Relaxed crystal structures

SbSCl (Pna21), relaxed in r2SCAN+D4:
{"group": "Pna2_1", "cell": {"a": 7.991, "b": 9.9, "c": 3.904}, "sites": [["Sb", "4a", 0.1178, 0.1352, 0], ["S", "4a", 0.1714, 0.9577, 0.4762], ["Cl", "4a", 0.0209, 0.6952, 0.9584]]}

ZnCl2 (Pna21), relaxed in r2SCAN+D4:
{"group": "Pna2_1", "cell": {"a": 6.395, "b": 7.618, "c": 6.093}, "sites": [["Zn", "4a", 0.0823, 0.125, 0], ["Cl", "4a", 0.0722, 0.1234, 0.3735], ["Cl", "4a", 0.4172, 0.1297, 0.8773]]}

GeSe2 (Pna21), relaxed in r2SCAN+D4:
{"group": "Pna2_1", "cell": {"a": 6.364, "b": 8.153, "c": 6.253}, "sites": [["Ge", "4a", 0.0754, 0.1239, 0], ["Se", "4a", 0.057, 0.1303, 0.3805], ["Se", "4a", 0.4262, 0.1299, 0.8707]]}

ZnAs2 (Pna21), relaxed in r2SCAN+D4:
{"group": "Pna2_1", "cell": {"a": 9.637, "b": 5.372, "c": 5.338}, "sites": [["Zn", "4a", 0.147, 0.1005, 0], ["As", "4a", 0.1412, 0.4229, 0.3283], ["As", "4a", 0.9972, 0.2451, 0.6605]]}

CdAs2 (Pna21), relaxed in r2SCAN+D4:
{"group": "Pna2_1", "cell": {"a": 10.31, "b": 5.677, "c": 5.558}, "sites": [["Cd", "4a", 0.1512, 0.1081, 0], ["As", "4a", 0.1291, 0.4336, 0.3401], ["As", "4a", 0.9941, 0.2579, 0.6542]]}

ZnSbAs (Pna21), relaxed in r2SCAN+D4:
{"group": "Pna2_1", "cell": {"a": 10.184, "b": 5.62, "c": 5.626}, "sites": [["Zn", "4a", 0.1338, 0.09, 0], ["Sb", "4a", 0.1463, 0.4182, 0.3307], ["As", "4a", 0.9986, 0.2356, 0.6704]]}

ZnSbAs (Pna21), relaxed in r2SCAN+D4:
{"group": "Pna2_1", "cell": {"a": 9.974, "b": 5.674, "c": 5.644}, "sites": [["Zn", "4a", 0.1567, 0.1077, 0], ["As", "4a", 0.1495, 0.4156, 0.3152], ["Sb", "4a", 0.9976, 0.2407, 0.6562]]}

AsTeI (Pnma), relaxed in r2SCAN+D4:
{"group": "Pnma", "cell": {"a": 8.967, "b": 4.065, "c": 10.622}, "sites": [["As", "4c", 0.0997, 0.25, 0.1308], ["Te", "4c", 0.3257, 0.25, 0.4626], ["I", "4c", 0.0293, 0.25, 0.6791]]}

GaTeI (Pna21), relaxed in rev-vdW-DF2:
{"group": "Pna2_1", "cell": {"a": 7.265, "b": 8.585, "c": 6.963}, "sites": [["Ga", "4a", 0.0919, 0.151, 0], ["I", "4a", 0.0698, 0.1244, 0.3972], ["Te", "4a", 0.424, 0.1032, 0.8827]]}

HgI2 (Pna21), relaxed in r2SCAN+D4:
{"group": "Pna2_1", "cell": {"a": 7.654, "b": 8.903, "c": 7.311}, "sites": [["Hg", "4a", 0.0782, 0.1243, 0], ["I", "4a", 0.0948, 0.1393, 0.3858], ["I", "4a", 0.4228, 0.113, 0.8566]]}

CdAs2 (Pna21), relaxed in HSE06+D3:
{"group": "Pna2_1", "cell": {"a": 10.222, "b": 5.612, "c": 5.492}, "sites": [["Cd", "4a", 0.1527, 0.1068, 0], ["As", "4a", 0.1285, 0.4328, 0.3395], ["As", "4a", 0.9946, 0.2564, 0.6542]]}
